Relaxed surfaces of CsScSeS (R3m)

Miller indices refer to the conventional cell with roughly a = 4.0 Å, c = 24.1 Å. A slab's termination, or an adsorbate's site, needn't be the most stable one. Unless it was free, the lattice is the bulk crystal's, which may come from another functional.

A (10-14) slab (5 Cs, 5 S, 5 Sc and 5 Se atoms), relaxed in r2SCAN+rVV10 with the first 4 atoms held:
20
Lattice="3.9311 0 0 0 9.2733 0 0 0 28.8376" pbc="T T F"
Se 0 1.211 14.127
Sc 1.966 3.082 14.379
Cs 1.966 7.605 14.442
S 0 4.809 14.71
Cs 1.966 4.167 8.022
Se 0 7.222 8.092
Sc 1.966 8.923 8.731
S 0 1.422 8.8
Se 1.966 8.817 11.292
Sc 0 1.47 11.418
Cs 0 5.889 11.37
S 1.966 3.154 11.712
Se 1.966 2.864 17.137
Sc 0 4.698 17.346
Cs 0 0.048 17.423
S 1.966 6.461 17.55
Sc 1.966 6.528 20.024
Se 0 4.617 20.105
S 0 8.094 20.544
Cs 1.966 1.759 20.8

A (11-20) slab (7 Cs, 7 S, 7 Sc and 7 Se atoms), relaxed in r2SCAN+rVV10:
28
Lattice="6.8089 0 0 2.2696 8.0863 0 0 0 28.1733" pbc="T T F"
Cs 6.744 0.012 7.537
Se 2.498 2.858 7.949
S 6.599 5.461 8.209
Sc 4.575 4.167 8.671
Cs 3.332 0.068 9.96
Sc 7.952 4.178 10.002
Se 5.788 2.526 10.194
S 3.355 5.579 10.25
Se 2.281 2.668 12.089
S 6.801 5.473 12.103
Cs 9.064 8.044 12.143
Sc 4.551 4.15 12.208
Se 5.686 2.626 14.087
Sc 7.943 4.148 14.087
S 3.418 5.486 14.087
Cs 5.665 8.069 14.087
Sc 4.551 4.15 15.965
Cs 9.064 8.044 16.031
Se 2.281 2.668 16.085
S 6.801 5.473 16.071
S 3.355 5.579 17.923
Se 5.788 2.526 17.979
Cs 3.332 0.068 18.213
Sc 7.952 4.178 18.171
Sc 4.575 4.167 19.503
S 6.599 5.461 19.964
Se 2.498 2.858 20.224
Cs 6.744 0.012 20.636

A (10-11) slab (10 Cs, 10 S, 10 Sc and 10 Se atoms), relaxed in r2SCAN+rVV10 with the first 18 atoms held:
40
Lattice="7.8622 0 0 -1.9655 8.1656 0 0 0 33.2369" pbc="T T F"
Sc 1.966 4.919 13.229
Sc 5.897 4.919 13.229
S 0 6.408 14.166
S 3.931 6.408 14.166
Cs 0 0.944 14.933
Cs 3.931 0.944 14.933
Se 1.966 3.741 15.686
Se 5.897 3.741 15.686
Sc 0 5.393 16.6
Sc 3.931 5.393 16.6
S 1.966 6.881 17.537
S 5.897 6.881 17.537
Cs 1.966 1.418 18.304
Cs 5.897 1.418 18.304
Se 0 4.214 19.058
Se 3.931 4.214 19.058
Sc 1.966 5.866 19.972
Sc 5.897 5.866 19.972
Cs -0.004 0.843 7.184
Se 5.894 3.085 8.738
Se 1.97 3.048 8.767
Sc 0.004 4.293 10.065
Sc 3.928 4.291 10.064
S 1.969 5.868 10.811
S 5.894 5.895 10.789
Cs 1.99 0.433 11.228
Cs 5.869 0.442 11.195
Se -0.006 3.178 12.384
Se 3.937 3.184 12.386
S 0.009 7.423 20.8
S 3.923 7.419 20.81
Cs -0.039 2.017 21.844
Cs 3.97 2.007 21.847
Se 5.886 4.785 22.496
Se 1.976 4.74 22.551
Sc -0.005 6.561 23.128
Sc 3.937 6.594 23.153
S 1.944 7.765 24.22
S 5.919 7.779 24.217
Cs 1.973 1.99 25.534

A (10-17) slab (12 Cs, 12 S, 12 Sc and 12 Se atoms), relaxed in r2SCAN+rVV10 with the first 18 atoms held:
48
Lattice="7.8622 0 0 -1.9655 11.3354 0 0 0 30.9517" pbc="T T F"
Cs 0 4.77 13.047
Cs 3.931 4.77 13.047
S 1.966 2.142 14.038
S 5.897 2.142 14.038
Sc 0 0.388 14.17
Sc 3.931 0.388 14.17
Se 0 9.852 14.418
Se 3.931 9.852 14.418
Cs 1.966 7.156 15.476
Cs 5.897 7.156 15.476
S 0 4.528 16.467
S 3.931 4.528 16.467
Sc 1.966 2.774 16.599
Sc 5.897 2.774 16.599
Se 0 0.903 16.847
Se 3.931 0.903 16.847
Cs 0 9.542 17.904
Cs 3.931 9.542 17.904
Cs 5.898 10.831 7.991
S -0.001 8.618 9.261
S 3.932 8.622 9.262
Se 0.004 5.1 9.476
Se 3.927 5.117 9.477
Sc 1.965 6.943 9.632
Sc 5.898 6.918 9.666
Cs 2 2.327 10.431
Cs 5.862 2.325 10.429
S 5.897 11.12 11.549
S 1.965 11.116 11.61
Sc 0.013 9.408 11.74
Sc 3.918 9.408 11.738
Se 1.965 7.514 12.131
Se 5.897 7.521 12.151
S 1.965 6.841 18.766
S 5.897 6.852 18.769
Sc -0.012 5.084 19.039
Sc 3.943 5.084 19.041
Se 1.965 3.252 19.346
Se 5.897 3.259 19.301
Cs -0.033 0.64 20.533
Cs 3.964 0.642 20.532
Sc 1.964 7.553 21.131
Sc 5.898 7.571 21.139
S 0.004 9.232 21.246
S 3.927 9.218 21.242
Se -0.03 5.773 21.702
Se 3.961 5.771 21.702
Cs 1.965 3.503 22.973
